Relaxed surfaces of RhAl3O6 (R3)

Miller indices refer to the conventional cell with roughly a = 4.8 Å, c = 13.2 Å. A slab's termination, or an adsorbate's site, needn't be the most stable one. Unless it was free, the lattice is the bulk crystal's, which may come from another functional.

A (0001) slab (9 Al, 18 O and 3 Rh atoms), relaxed in r2SCAN with the first 10 atoms held:
30
Lattice="4.8669 0 0 -2.4334 4.2148 0 0 0 27.0714" pbc="T T F"
Al 0 2.81 11.578
O 3.314 0.03 12.406
O 0.802 1.33 12.406
O 3.184 2.855 12.406
Al 2.433 1.405 13.335
Rh 0 0 13.725
O 1.803 0.112 14.68
O 3.868 1.505 14.68
O 1.63 2.597 14.68
Al 0 2.81 15.494
Al 0 0 7.974
O 0.822 1.487 8.008
O -1.557 2.759 8.008
O 0.734 4.183 8.008
Al 0 2.81 8.953
Rh 2.433 1.405 9.219
O -0.637 1.492 10.254
O 1.46 2.917 10.254
O -0.823 4.021 10.254
Al 0 0 11.149
Al 2.433 1.405 15.995
O 0.773 1.41 16.818
O -1.599 2.841 16.818
O 0.826 4.179 16.818
Al 0 0 17.934
Rh 0 2.81 18.064
O 1.484 0.01 19.094
O 4.117 1.28 19.094
O 1.7 2.925 19.094
Al 2.433 1.405 19.23

A (01-12) slab (9 Al, 18 O and 3 Rh atoms), relaxed in r2SCAN with the first 10 atoms held:
30
Lattice="4.8669 0 0 0 5.2271 0 0 0 23.7161" pbc="T T F"
O 3.236 1.21 10.724
O 4.063 3.81 10.878
Al 2.433 4.61 11.136
Al 0 2.034 11.16
O 0.881 0.511 11.82
O 1.435 3.222 11.799
Rh 2.433 1.608 12.555
Al 0 4.269 12.585
O 4.236 2.474 12.973
O 3.184 4.991 12.992
O 0.826 3.32 7.193
O 1.626 0.737 7.312
Al 0.16 1.642 7.689
Al 2.273 4.298 7.706
O 3.88 0.232 8.117
O 3.338 2.773 8.148
Al 2.474 1.288 8.988
Rh 4.859 3.852 8.966
O 1.808 4.712 9.448
O 0.769 2.015 9.451
O 1.601 1.531 14.345
O 0.791 4.185 14.308
Al 4.853 2.354 14.736
Al 2.477 4.968 14.766
O 3.867 0.982 15.395
O 3.338 3.445 15.403
Al 2.329 1.973 15.98
Rh 0.084 4.59 16.107
O 0.814 2.772 16.449
O 1.827 0.255 16.463

A (2-1-13) slab (15 Al, 30 O and 5 Rh atoms), relaxed in r2SCAN with the first 16 atoms held:
50
Lattice="5.2271 0 0 2.2658 8.1195 0 0 0 24.8031" pbc="T T F"
O 4.296 3.146 10.52
O 5.043 5.964 10.452
Rh 0.912 2.663 11.242
Al 6.566 5.461 11.431
O 3.114 4.862 12.036
O 4.044 7.844 12.207
Al 3.573 0.462 12.28
O 2.527 2.095 12.359
Al 3.914 3.284 12.518
O 5.742 4.185 12.537
O 5.043 1.588 12.582
O 6.562 6.89 12.651
Rh 3.178 6.406 13.372
Al 1.338 1.085 13.561
O 3.114 0.486 14.167
O 4.044 3.468 14.337
O 6.205 5.429 7.64
Al 4.553 5.863 7.778
O 4.822 0.411 7.987
O 5.546 2.753 8.058
Al 1.264 1.159 8.21
O 2.693 2.253 8.165
O 4.387 7.564 8.193
Al 1.73 3.855 8.299
O 3.411 4.77 8.345
Al 4.218 1.895 9.015
Rh 6.252 7.105 9.08
O 0.934 1.094 9.994
O 1.772 4.116 10.113
Al 3.554 4.816 10.194
O 2.56 6.507 10.248
O 3.49 0.441 10.369
Al 3.979 7.662 10.433
Al 5.797 4.217 14.348
O 4.782 5.833 14.508
Al 6.17 7.028 14.577
O 2.767 7.946 14.636
O 2.041 5.327 14.693
O 1.321 2.553 14.756
Rh 3.17 2.012 15.601
Al 3.484 4.774 15.728
O 6.401 7.184 16.414
O 5.234 4.277 16.49
Al 2.846 8.075 16.459
Al 1.003 2.645 16.628
O 4.828 1.534 16.666
O 2.598 3.572 16.777
O 1.948 1.035 16.916
O 3.556 6.322 16.902
Rh 5.383 6.001 17.399
